Relaxed structures: P63/mmc Cr2AlC(0001) on F-43m ZnS(111)B

7 cells of Cr2AlC(0001) on 4 of ZnS(111)B, with [1-540] along [10-1]; the film is strained by +1.6% and +1.6% in the plane and −1.4% along its normal. The learned potential PET-MAD placed the film on the substrate, for up to three pairs of terminations. DFT then relaxed up to 6 Å on each side of the interface, with the rest of the substrate held and the rest of the film rigid, and the same atoms of each slab alone.

The interface (14 Al, 14 C, 28 Cr, 32 S and 32 Zn atoms), relaxed in r2SCAN+rVV10:
120
Lattice="7.595 0 0 3.7975 6.5775 0 0 0 50.4" pbc="T T F"
S 5.033 0.703 7.071
Zn 3.96 1.877 8.665
Zn 9.3 5.765 8.674
Zn 7.683 2.244 9.372
S 2.047 3.372 9.428
Zn 5.662 5.463 9.639
S 7.522 0.006 9.769
S 5.664 3.227 9.766
S 7.532 6.544 10.039
Zn 1.961 3.324 11.855
Zn 7.583 0.013 12.119
Zn 5.701 3.275 12.117
Zn 7.558 6.557 12.295
S 3.797 4.386 12.845
S 5.692 1.096 12.905
S 1.864 1.172 12.866
S 7.644 4.317 12.865
Zn 1.899 1.096 15.197
Zn 5.696 1.096 15.197
Zn 3.798 4.385 15.197
Zn 7.595 4.385 15.197
S 3.798 2.192 15.972
S 7.595 2.192 15.972
S 5.696 5.481 15.972
S 9.494 5.481 15.972
Zn 3.798 2.192 18.297
Zn 7.595 2.192 18.297
Zn 5.696 5.481 18.297
Zn 9.494 5.481 18.297
S 0 0 19.073
S 3.798 0 19.073
S 1.899 3.289 19.073
S 5.696 3.289 19.073
Zn 0 0 21.398
Zn 3.798 0 21.398
Zn 1.899 3.289 21.398
Zn 5.696 3.289 21.398
S 1.899 1.096 22.173
S 5.696 1.096 22.173
S 3.798 4.385 22.173
S 7.595 4.385 22.173
Zn 1.899 1.096 24.499
Zn 5.696 1.096 24.499
Zn 3.798 4.385 24.499
Zn 7.595 4.385 24.499
S 3.798 2.192 25.274
S 7.595 2.192 25.274
S 5.696 5.481 25.274
S 9.494 5.481 25.274
Zn 3.827 2.135 27.58
Zn 7.575 2.228 27.584
Zn 5.701 5.545 27.564
Zn 9.491 5.415 27.681
S 7.592 0.036 28.324
S 5.668 3.359 28.338
S 1.933 3.171 28.379
S 7.587 6.553 28.468
Zn 0.463 0.36 30.579
Zn 2.041 2.394 30.63
Zn 5.54 3.627 30.626
Zn 3.228 0.126 30.77
S 5.747 1.286 31.079
S 7.912 4.14 31.133
S 3.323 4.711 31.106
Cr 1.62 0.837 32.758
Cr 4.331 1.696 32.835
Cr 6.924 2.732 32.76
Cr 9.688 3.748 32.781
Cr 10.289 6.357 32.767
Cr 4.734 4.576 32.878
Cr 7.531 5.439 32.919
C 8.598 2.383 33.779
C 4.278 6.171 33.849
C 3.196 0.5 33.851
C 5.915 1.402 33.886
C 3.736 3.284 33.861
C 6.419 4.247 33.899
C 9.159 5.195 33.928
Cr 4.825 0.18 34.915
Cr 7.54 1.149 34.856
Cr 2.618 2.088 34.858
Cr 5.348 2.99 34.902
Cr 8.075 3.906 34.943
Cr 3.186 4.877 34.947
Cr 5.884 5.838 34.898
Al 1.549 0.822 36.981
Al 4.254 1.748 36.986
Al 6.975 2.67 36.987
Al 2.102 3.617 36.988
Al 4.822 4.559 36.987
Al 7.526 5.506 36.986
Al 10.251 6.457 36.983
Cr 4.813 0.181 39.05
Cr 7.526 1.121 39.05
Cr 2.643 2.06 39.05
Cr 5.356 3 39.05
Cr 8.068 3.939 39.05
Cr 3.186 4.879 39.05
Cr 5.898 5.819 39.05
C 3.184 0.495 40.114
C 5.897 1.435 40.114
C 8.61 2.374 40.114
C 3.727 3.314 40.114
C 6.44 4.254 40.114
C 9.152 5.193 40.114
C 4.269 6.133 40.114
Cr 1.558 0.808 41.153
Cr 4.27 1.747 41.153
Cr 6.983 2.687 41.153
Cr 2.1 3.627 41.153
Cr 4.813 4.566 41.153
Cr 7.525 5.506 41.153
Cr 10.238 6.445 41.153
Al 4.816 0.183 43.304
Al 7.529 1.123 43.304
Al 2.646 2.062 43.304
Al 5.359 3.002 43.304
Al 8.071 3.942 43.304
Al 3.189 4.881 43.304
Al 5.901 5.821 43.304

The strained slab of P63/mmc Cr2AlC(0001) alone (14 Al, 14 C and 28 Cr atoms), relaxed in r2SCAN+rVV10:
56
Lattice="7.595 0 0 3.7975 6.5775 0 0 0 24" pbc="T T F"
Cr 1.562 0.796 6.788
Cr 4.275 1.736 6.788
Cr 6.987 2.675 6.788
Cr 2.105 3.615 6.789
Cr 4.817 4.554 6.789
Cr 7.53 5.494 6.788
Cr 10.242 6.434 6.789
C 3.19 0.483 7.774
C 5.902 1.423 7.775
C 8.615 2.363 7.775
C 3.732 3.302 7.775
C 6.445 4.242 7.774
C 9.157 5.182 7.775
C 4.275 6.121 7.775
Cr 4.817 0.171 8.849
Cr 7.53 1.111 8.849
Cr 2.647 2.05 8.849
Cr 5.36 2.99 8.849
Cr 8.072 3.93 8.848
Cr 3.19 4.869 8.849
Cr 5.903 5.809 8.849
Al 1.561 0.795 10.918
Al 4.274 1.735 10.918
Al 6.986 2.675 10.918
Al 2.104 3.614 10.918
Al 4.816 4.554 10.918
Al 7.529 5.494 10.918
Al 10.241 6.433 10.918
Cr 4.817 0.169 12.983
Cr 7.53 1.108 12.983
Cr 2.647 2.048 12.983
Cr 5.36 2.988 12.983
Cr 8.072 3.927 12.983
Cr 3.19 4.867 12.983
Cr 5.902 5.806 12.983
C 3.188 0.483 14.047
C 5.901 1.422 14.047
C 8.614 2.362 14.047
C 3.731 3.302 14.047
C 6.444 4.241 14.047
C 9.156 5.181 14.047
C 4.274 6.121 14.047
Cr 1.562 0.795 15.086
Cr 4.274 1.735 15.086
Cr 6.987 2.675 15.086
Cr 2.104 3.614 15.086
Cr 4.817 4.554 15.086
Cr 7.529 5.494 15.086
Cr 10.242 6.433 15.086
Al 4.82 0.171 17.237
Al 7.533 1.11 17.237
Al 2.65 2.05 17.237
Al 5.363 2.99 17.237
Al 8.075 3.929 17.237
Al 3.193 4.869 17.237
Al 5.905 5.809 17.237

The interface (14 Al, 14 C, 28 Cr, 32 S and 32 Zn atoms), relaxed in r2SCAN+rVV10:
120
Lattice="7.595 0 0 3.7975 6.5775 0 0 0 48" pbc="T T F"
Zn 5.695 1.235 6.537
Zn 3.918 4.321 6.535
Zn 7.482 4.325 6.537
S 3.657 2.116 6.635
S 7.733 2.116 6.636
S 5.697 5.645 6.639
S 9.497 5.485 6.68
Zn 3.785 2.186 8.956
Zn 7.609 2.187 8.958
Zn 5.697 5.496 8.959
Zn 9.496 5.483 9.057
S 0.006 0.004 9.785
S 3.794 0.004 9.785
S 1.9 3.284 9.785
S 5.697 3.288 9.769
Zn 0 0 12.103
Zn 3.798 0 12.103
Zn 1.899 3.289 12.103
Zn 5.696 3.289 12.103
S 1.899 1.096 12.878
S 5.696 1.096 12.878
S 3.798 4.385 12.878
S 7.595 4.385 12.878
Zn 1.899 1.096 15.204
Zn 5.696 1.096 15.204
Zn 3.798 4.385 15.204
Zn 7.595 4.385 15.204
S 3.798 2.192 15.979
S 7.595 2.192 15.979
S 5.696 5.481 15.979
S 9.494 5.481 15.979
Zn 3.798 2.192 18.304
Zn 7.595 2.192 18.304
Zn 5.696 5.481 18.304
Zn 9.494 5.481 18.304
S 0 0 19.079
S 3.798 0 19.079
S 1.899 3.289 19.079
S 5.696 3.289 19.079
Zn 0 0 21.405
Zn 3.798 0 21.405
Zn 1.899 3.289 21.405
Zn 5.696 3.289 21.405
S 1.899 1.096 22.18
S 5.696 1.096 22.18
S 3.798 4.385 22.18
S 7.595 4.385 22.18
Zn 1.946 1.146 24.436
Zn 5.826 1.064 24.525
Zn 7.666 4.255 24.521
Zn 3.81 4.375 24.523
S 5.754 5.528 25.128
S 7.71 2.102 25.28
S 3.853 2.157 25.268
S 9.531 5.417 25.467
S 6.175 3.306 27.442
Zn 5.923 5.825 27.35
Zn 4.128 2.096 27.553
Zn 9.622 5.453 27.816
S 3.914 0.024 28.576
S 3.921 6.431 28.82
Zn 7.503 2.295 29.017
S 2.504 3.165 29.203
Zn 5.261 4.105 29.279
Cr 3.653 0.009 30.975
Cr 6.429 0.928 31.008
Cr 1.505 2.037 31.047
Cr 4.042 2.881 31.048
Cr 4.661 5.713 31.037
Cr 6.899 3.752 31.119
Cr 9.616 4.649 31.083
C 5.774 2.508 31.992
C 6.334 5.37 32.002
C 9.061 6.275 31.982
C 7.99 0.705 32.06
C 3.1 1.551 32.051
C 3.632 4.432 32.102
C 8.538 3.481 32.158
Cr 2.011 0.341 33.074
Cr 4.735 1.265 33.051
Cr 7.413 2.216 33.135
Cr 5.259 4.099 33.099
Cr 7.965 5.071 33.104
Cr 10.678 6.005 33.114
Cr 2.568 3.142 33.18
Al 3.635 0.044 35.174
Al 6.335 0.964 35.181
Al 1.46 1.885 35.185
Al 4.21 2.834 35.179
Al 6.892 3.802 35.181
Al 9.602 4.737 35.181
Al 4.723 5.663 35.171
Cr 2.012 0.342 37.242
Cr 4.724 1.282 37.242
Cr 7.437 2.222 37.242
Cr 2.554 3.161 37.242
Cr 5.267 4.101 37.242
Cr 7.979 5.04 37.242
Cr 10.692 5.98 37.242
C 0.383 0.656 38.307
C 3.095 1.596 38.307
C 5.808 2.536 38.307
C 8.52 3.475 38.307
C 3.638 4.415 38.307
C 6.35 5.355 38.307
C 9.063 6.294 38.307
Cr 3.638 0.029 39.345
Cr 6.351 0.969 39.345
Cr 1.468 1.909 39.345
Cr 4.181 2.848 39.345
Cr 6.893 3.788 39.345
Cr 9.606 4.728 39.345
Cr 4.723 5.667 39.345
Al 2.015 0.344 41.497
Al 4.727 1.284 41.497
Al 7.44 2.224 41.497
Al 2.557 3.163 41.497
Al 5.27 4.103 41.497
Al 7.982 5.043 41.497
Al 10.695 5.982 41.497
